Relaxed surfaces of Sc3AlN2 (P63/mmc)

Miller indices refer to the conventional cell with roughly a = 3.2 Å, c = 19.7 Å. A slab's termination, or an adsorbate's site, needn't be the most stable one. Unless it was free, the lattice is the bulk crystal's, which may come from another functional.

A (10-10) slab with O added as an adsorbate (Al16N32OSc48), relaxed in r2SCAN with the first 48 atoms held:
97
Lattice="6.3919 0 0 0 19.7118 0 0 0 28.7389" pbc="T T F"
Al 0 4.928 6.634
Al 3.196 4.928 6.634
Sc 1.598 2.507 7.219
Sc 4.794 2.507 7.219
Sc 1.598 7.349 7.219
Sc 4.794 7.349 7.219
N 0 1.397 8.111
N 3.196 1.397 8.111
N 0 8.459 8.111
N 3.196 8.459 8.111
Al 1.598 4.928 8.977
Al 4.794 4.928 8.977
Sc 1.598 0.107 9.081
Sc 4.794 0.107 9.081
Sc 1.598 9.749 9.081
Sc 4.794 9.749 9.081
Sc 0 2.605 9.949
Sc 3.196 2.605 9.949
Sc 0 7.251 9.949
Sc 3.196 7.251 9.949
N 0 11.089 9.901
N 3.196 11.089 9.901
N 0 18.479 9.901
N 3.196 18.479 9.901
Sc 1.598 12.281 10.707
Sc 4.794 12.281 10.707
Sc 1.598 17.287 10.707
Sc 4.794 17.287 10.707
N 1.598 1.369 10.844
N 4.794 1.369 10.844
N 1.598 8.487 10.844
N 4.794 8.487 10.844
Sc 0 0.041 11.757
Sc 3.196 0.041 11.757
Sc 0 9.815 11.757
Sc 3.196 9.815 11.757
Al 0 14.784 11.768
Al 3.196 14.784 11.768
Al 0 4.928 11.932
Al 3.196 4.928 11.932
N 1.598 11.191 12.607
N 4.794 11.191 12.607
N 1.598 18.377 12.607
N 4.794 18.377 12.607
Sc 1.598 2.518 12.741
Sc 4.794 2.518 12.741
Sc 1.598 7.338 12.741
Sc 4.794 7.338 12.741
Sc 3.198 12.376 13.501
Sc 6.39 12.376 13.501
Sc 3.197 17.194 13.503
Sc 6.391 17.194 13.503
N 0.001 1.338 13.63
N 3.195 1.338 13.63
N 0.001 8.523 13.635
N 3.195 8.523 13.635
Al 4.794 14.78 14.308
Al 1.598 14.786 14.352
Al 1.598 4.929 14.466
Al 4.794 4.929 14.467
Sc 1.598 9.884 14.475
Sc 4.794 9.9 14.485
Sc 1.598 19.681 14.48
Sc 4.794 19.667 14.487
N 3.208 11.222 15.398
N 6.38 11.222 15.398
N 3.204 18.351 15.396
N 6.384 18.351 15.396
Sc 0 2.43 15.529
Sc 3.196 2.43 15.529
Sc 0 7.429 15.536
Sc 3.196 7.429 15.536
Sc 1.598 12.421 16.234
N 1.598 1.241 16.338
N 4.794 1.24 16.339
N 1.598 8.613 16.338
N 4.794 8.613 16.335
Sc 4.794 12.478 16.333
Sc 4.794 17.082 16.312
Sc 1.598 17.151 16.262
Sc 3.205 9.967 17.171
Sc 6.383 9.967 17.171
Al 0.148 14.792 17.189
Al 3.048 14.792 17.189
Sc 3.201 19.614 17.156
Sc 6.387 19.614 17.156
N 1.598 11.245 18.062
N 4.794 11.229 18.139
N 1.598 18.32 18.128
N 4.794 18.331 18.142
Sc 0.006 17.216 19.003
Sc 3.19 17.216 19.003
Sc 0.071 12.379 19.054
Sc 3.125 12.379 19.054
Al 4.794 14.817 19.297
Al 1.598 14.895 19.748
O 1.598 13.158 20.192

A (10-10) slab with O added as an adsorbate (Al16N32OSc48), relaxed in r2SCAN with the first 48 atoms held:
97
Lattice="6.3919 0 0 0 19.7118 0 0 0 28.7389" pbc="T T F"
Al 0 4.928 6.634
Al 3.196 4.928 6.634
Sc 1.598 2.507 7.219
Sc 4.794 2.507 7.219
Sc 1.598 7.349 7.219
Sc 4.794 7.349 7.219
N 0 1.397 8.111
N 3.196 1.397 8.111
N 0 8.459 8.111
N 3.196 8.459 8.111
Al 1.598 4.928 8.977
Al 4.794 4.928 8.977
Sc 1.598 0.107 9.081
Sc 4.794 0.107 9.081
Sc 1.598 9.749 9.081
Sc 4.794 9.749 9.081
Sc 0 2.605 9.949
Sc 3.196 2.605 9.949
Sc 0 7.251 9.949
Sc 3.196 7.251 9.949
N 0 11.089 9.901
N 3.196 11.089 9.901
N 0 18.479 9.901
N 3.196 18.479 9.901
Sc 1.598 12.281 10.707
Sc 4.794 12.281 10.707
Sc 1.598 17.287 10.707
Sc 4.794 17.287 10.707
N 1.598 1.369 10.844
N 4.794 1.369 10.844
N 1.598 8.487 10.844
N 4.794 8.487 10.844
Sc 0 0.041 11.757
Sc 3.196 0.041 11.757
Sc 0 9.815 11.757
Sc 3.196 9.815 11.757
Al 0 14.784 11.768
Al 3.196 14.784 11.768
Al 0 4.928 11.932
Al 3.196 4.928 11.932
N 1.598 11.191 12.607
N 4.794 11.191 12.607
N 1.598 18.377 12.607
N 4.794 18.377 12.607
Sc 1.598 2.518 12.741
Sc 4.794 2.518 12.741
Sc 1.598 7.338 12.741
Sc 4.794 7.338 12.741
Sc 3.197 12.393 13.491
Sc 6.389 12.393 13.491
Sc 0.002 17.194 13.5
Sc 3.198 17.194 13.5
N 0.003 1.333 13.633
N 3.203 1.331 13.631
N 3.198 8.555 13.628
N 6.38 8.562 13.628
Al 1.599 14.797 14.305
Al 4.794 14.798 14.311
Al 1.882 4.726 14.371
Al 4.754 4.9 14.462
Sc 4.79 9.932 14.481
Sc 1.594 9.959 14.478
Sc 1.606 19.665 14.482
Sc 4.802 19.661 14.48
O 1.558 6.385 14.823
N 3.194 11.273 15.395
N 6.387 11.273 15.395
N 0.008 18.342 15.396
N 3.202 18.342 15.397
Sc 0.013 2.403 15.525
Sc 3.226 2.387 15.543
Sc 0.016 7.514 15.52
Sc 3.16 7.502 15.518
N 1.609 1.225 16.348
N 4.818 1.221 16.344
Sc 1.596 12.511 16.291
Sc 4.792 12.509 16.289
Sc 1.603 17.106 16.294
Sc 4.8 17.109 16.293
N 1.589 8.741 16.356
N 4.781 8.704 16.366
Sc 3.194 10.015 17.164
Sc 6.384 10.019 17.165
Sc 0.012 19.602 17.161
Sc 3.204 19.597 17.162
Al 3.204 14.81 17.26
Al 6.387 14.81 17.26
N 1.595 11.317 18.141
N 4.791 11.315 18.135
N 1.607 18.324 18.135
N 4.801 18.326 18.134
Sc 3.194 12.41 19.033
Sc 6.39 12.411 19.033
Sc 0.006 17.224 19.031
Sc 3.203 17.223 19.032
Al 1.601 14.819 19.584
Al 4.796 14.819 19.596
